Relaxed surfaces of NaHgAs (Pnma)

Miller indices refer to the conventional cell with roughly a = 7.6 Å, b = 4.5 Å, c = 8.0 Å. A slab's termination, or an adsorbate's site, needn't be the most stable one. Unless it was free, the lattice is the bulk crystal's, which may come from another functional.

A (100) slab (8 As, 8 Hg and 8 Na atoms), relaxed in r2SCAN+rVV10:
24
Lattice="4.4936 0 0 0 8.0152 0 0 0 29.7562" pbc="T T F"
Na 1.123 1.634 7.619
As 3.37 3.222 8.789
Hg 1.123 4.685 8.86
As 1.123 7.242 9.427
Hg 3.37 0.659 9.734
Na 3.37 5.51 11.012
Na 1.123 2.453 11.233
Hg 1.123 7.361 12.371
As 3.37 0.806 12.755
As 1.123 4.798 13.186
Hg 3.37 3.343 13.622
Na 3.37 6.543 14.781
Na 1.123 1.472 14.975
Hg 1.123 4.672 16.134
As 3.37 3.217 16.57
As 1.123 7.209 17.001
Hg 3.37 0.654 17.385
Na 3.37 5.562 18.523
Na 1.123 2.505 18.744
Hg 1.123 7.357 20.022
As 3.37 0.773 20.329
Hg 3.37 3.33 20.896
As 1.123 4.793 20.967
Na 3.37 6.382 22.138

A (100) slab (8 As, 8 Hg and 8 Na atoms), relaxed in r2SCAN+rVV10:
24
Lattice="4.4936 0 0 0 8.0152 0 0 0 30.0983" pbc="T T F"
Na 3.37 5.812 7.806
As 3.37 0.668 8.932
Hg 1.123 7.436 9.33
As 1.123 4.728 9.515
Hg 3.37 3.219 9.629
Na 3.37 6.48 11.322
Na 1.123 1.676 11.371
Hg 1.123 4.667 12.559
As 3.37 3.233 12.874
As 1.123 7.245 13.387
Hg 3.37 0.706 13.794
Na 3.37 5.468 14.962
Na 1.123 2.548 15.136
Hg 1.123 7.31 16.305
As 3.37 0.77 16.711
As 1.123 4.782 17.225
Hg 3.37 3.348 17.539
Na 3.37 6.339 18.727
Na 1.123 1.535 18.776
Hg 1.123 4.796 20.469
As 3.37 3.288 20.583
Hg 3.37 0.579 20.768
As 1.123 7.348 21.166
Na 1.123 2.203 22.293

A (010) slab (12 As, 12 Hg and 12 Na atoms), relaxed in r2SCAN+rVV10:
36
Lattice="7.5536 0 0 0 8.0152 0 0 0 26.054" pbc="T T F"
Hg 3.429 5.913 7.028
Hg 7.206 6.11 7.028
As 5.4 4.356 7.166
As 1.623 7.667 7.166
Na 3.816 1.617 7.551
Na 0.039 2.391 7.551
As 5.947 0.768 9.5
As 2.17 3.24 9.5
Hg 1.291 0.683 9.75
Hg 5.068 3.324 9.75
Na 0.145 5.456 9.938
Na 3.922 6.567 9.938
Na 3.666 1.515 11.922
Na 7.442 2.493 11.922
Hg 2.464 4.541 11.852
As 5.463 4.859 11.929
As 1.686 7.164 11.929
Hg 6.241 7.482 11.852
As 5.868 0.852 14.125
As 2.091 3.156 14.125
Na 0.111 5.523 14.132
Na 3.888 6.5 14.132
Hg 1.313 0.533 14.202
Hg 5.09 3.474 14.202
Na 3.632 1.448 16.116
Na 7.408 2.559 16.116
Hg 2.486 4.691 16.304
Hg 6.262 7.332 16.304
As 5.383 4.775 16.554
As 1.606 7.247 16.554
Na 7.514 5.625 18.503
Na 3.738 6.398 18.503
As 5.931 0.349 18.888
As 2.154 3.659 18.888
Hg 0.348 1.906 19.026
Hg 4.125 2.102 19.026

A (210) slab (16 As, 16 Hg and 16 Na atoms), relaxed in r2SCAN+rVV10:
48
Lattice="8.0152 0 0 0 11.74 0 0 0 25.3195" pbc="T T F"
As 4.747 0.63 7.029
As 7.276 6.5 7.029
Na 6.184 3.827 7.567
Na 5.839 9.697 7.567
Hg 7.055 0.959 7.978
Hg 4.968 6.829 7.978
Hg 3.648 2.23 8.695
Hg 0.36 8.1 8.695
Na 1.508 5.071 8.838
Na 2.5 10.941 8.838
As 0.975 2.023 9.236
As 3.033 7.893 9.236
As 4.732 4.006 10.287
As 7.291 9.876 10.287
Na 5.524 0.769 10.727
Na 6.499 6.639 10.727
Hg 7.314 3.466 10.857
Hg 4.708 9.336 10.857
Hg 0.737 0.147 11.372
Hg 3.271 6.017 11.372
Na 2.567 2.704 11.957
Na 1.44 8.574 11.957
As 0.786 5.306 12.182
As 3.222 11.176 12.182
As 7.229 1.574 13.138
As 4.793 7.444 13.138
Na 5.448 4.175 13.362
Na 6.575 10.045 13.362
Hg 4.744 0.863 13.947
Hg 7.278 6.733 13.947
Hg 0.701 3.414 14.463
Hg 3.307 9.284 14.463
Na 1.516 0.241 14.593
Na 2.491 6.111 14.593
As 3.283 2.874 15.033
As 0.724 8.744 15.033
As 7.041 4.857 16.084
As 4.982 10.727 16.084
Na 6.507 1.809 16.481
Na 5.516 7.679 16.481
Hg 4.368 4.65 16.625
Hg 7.655 10.52 16.625
Hg 3.047 0.051 17.341
Hg 0.961 5.921 17.341
Na 1.831 3.052 17.752
Na 2.177 8.922 17.752
As 0.74 0.38 18.291
As 3.268 6.25 18.291
